Relaxed structures: Ca2PtO4

In Ca2PtO4, one O atom in 16 (4-fold site) was replaced by N or S. All runs used one cell of 28 atoms, in which the atoms and the lattice relaxed.

N substituting for O (4-fold site) in Ca2PtO4 (Cmmm), 1 in 16, spin-polarized, relaxed in HSE06:
{"group": "Imm2", "cell": {"a": 9.235, "b": 12.849, "c": 6.798}, "sites": [["Ca", "4c", 0.2416, 0.5, 0.2484], ["Ca", "4c", 0.2494, 0.5, 0.7475], ["Ca", "8e", 0.2487, 0.2501, 0.2498], ["N", "2a", 0, 0, 0.6793], ["O", "2a", 0, 0, 0.3124], ["O", "2b", 0, 0.5, 0.3174], ["O", "2b", 0, 0.5, 0.6915], ["O", "4d", 0, 0.2489, 0.6876], ["O", "4d", 0, 0.2528, 0.3126], ["O", "8e", 0.2216, 0.3749, 0.4999], ["O", "8e", 0.2218, 0.1244, 0.4994], ["Pt", "4d", 0, 0.1223, 0.5027], ["Pt", "4d", 0, 0.3744, 0.5027]]}

N substituting for O (4-fold site) in Ca2PtO4 (Cmmm), 1 in 16, spin-polarized, relaxed in PBEsol:
{"group": "Imm2", "cell": {"a": 9.179, "b": 12.887, "c": 6.745}, "sites": [["Ca", "4c", 0.2446, 0.5, 0.2481], ["Ca", "4c", 0.2495, 0.5, 0.7472], ["Ca", "8e", 0.2485, 0.2502, 0.2495], ["N", "2a", 0, 0, 0.6816], ["O", "2a", 0, 0, 0.3105], ["O", "2b", 0, 0.5, 0.3158], ["O", "2b", 0, 0.5, 0.6938], ["O", "4d", 0, 0.2491, 0.6902], ["O", "4d", 0, 0.2528, 0.311], ["O", "8e", 0.2239, 0.1248, 0.4988], ["O", "8e", 0.2242, 0.3749, 0.4999], ["Pt", "4d", 0, 0.1223, 0.5035], ["Pt", "4d", 0, 0.3746, 0.5028]]}

N substituting for O (4-fold site) in Ca2PtO4 (Cmmm), 1 in 16, spin-polarized, relaxed in r2SCAN:
{"group": "Imm2", "cell": {"a": 9.234, "b": 12.916, "c": 6.782}, "sites": [["Ca", "4c", 0.2428, 0.5, 0.248], ["Ca", "4c", 0.2495, 0.5, 0.7472], ["Ca", "8e", 0.2485, 0.2501, 0.2494], ["N", "2a", 0, 0, 0.6817], ["O", "2a", 0, 0, 0.3101], ["O", "2b", 0, 0.5, 0.3157], ["O", "2b", 0, 0.5, 0.6941], ["O", "4d", 0, 0.2488, 0.6903], ["O", "4d", 0, 0.2527, 0.3109], ["O", "8e", 0.2234, 0.1246, 0.499], ["O", "8e", 0.2236, 0.3749, 0.4997], ["Pt", "4d", 0, 0.1221, 0.5035], ["Pt", "4d", 0, 0.3744, 0.5029]]}

S substituting for O (4-fold site) in Ca2PtO4 (Cmmm), 1 in 16, relaxed in HSE06:
{"group": "Imm2", "cell": {"a": 9.471, "b": 12.935, "c": 6.718}, "sites": [["Ca", "4c", 0.2222, 0.5, 0.23], ["Ca", "4c", 0.241, 0, 0.2357], ["Ca", "8e", 0.2494, 0.2497, 0.7502], ["O", "2a", 0, 0, 0.3257], ["O", "2b", 0, 0.5, 0.314], ["O", "2b", 0, 0.5, 0.6917], ["O", "4d", 0, 0.2527, 0.3066], ["O", "4d", 0, 0.254, 0.6898], ["O", "8e", 0.2159, 0.3751, 0.4968], ["O", "8e", 0.2175, 0.1264, 0.4973], ["Pt", "4d", 0, 0.1285, 0.5072], ["Pt", "4d", 0, 0.3753, 0.5012], ["S", "2a", 0, 0, 0.7507]]}

S substituting for O (4-fold site) in Ca2PtO4 (Cmmm), 1 in 16, relaxed in PBEsol:
{"group": "Imm2", "cell": {"a": 9.421, "b": 12.961, "c": 6.664}, "sites": [["Ca", "4c", 0.2226, 0.5, 0.2295], ["Ca", "4c", 0.2412, 0, 0.2352], ["Ca", "8e", 0.2498, 0.2497, 0.7495], ["O", "2a", 0, 0, 0.3241], ["O", "2b", 0, 0.5, 0.3127], ["O", "2b", 0, 0.5, 0.6947], ["O", "4d", 0, 0.2524, 0.3045], ["O", "4d", 0, 0.254, 0.6931], ["O", "8e", 0.2184, 0.3752, 0.4963], ["O", "8e", 0.2199, 0.1263, 0.4968], ["Pt", "4d", 0, 0.1282, 0.5084], ["Pt", "4d", 0, 0.3752, 0.5015], ["S", "2a", 0, 0, 0.7538]]}

S substituting for O (4-fold site) in Ca2PtO4 (Cmmm), 1 in 16, relaxed in r2SCAN:
{"group": "Imm2", "cell": {"a": 9.477, "b": 12.993, "c": 6.7}, "sites": [["Ca", "4c", 0.2223, 0.5, 0.2294], ["Ca", "4c", 0.2409, 0, 0.2352], ["Ca", "8e", 0.2497, 0.2497, 0.7494], ["O", "2a", 0, 0, 0.3238], ["O", "2b", 0, 0.5, 0.3128], ["O", "2b", 0, 0.5, 0.6948], ["O", "4d", 0, 0.2523, 0.3047], ["O", "4d", 0, 0.2539, 0.693], ["O", "8e", 0.2176, 0.3751, 0.4962], ["O", "8e", 0.2192, 0.1263, 0.4967], ["Pt", "4d", 0, 0.1282, 0.5083], ["Pt", "4d", 0, 0.3752, 0.5017], ["S", "2a", 0, 0, 0.7548]]}
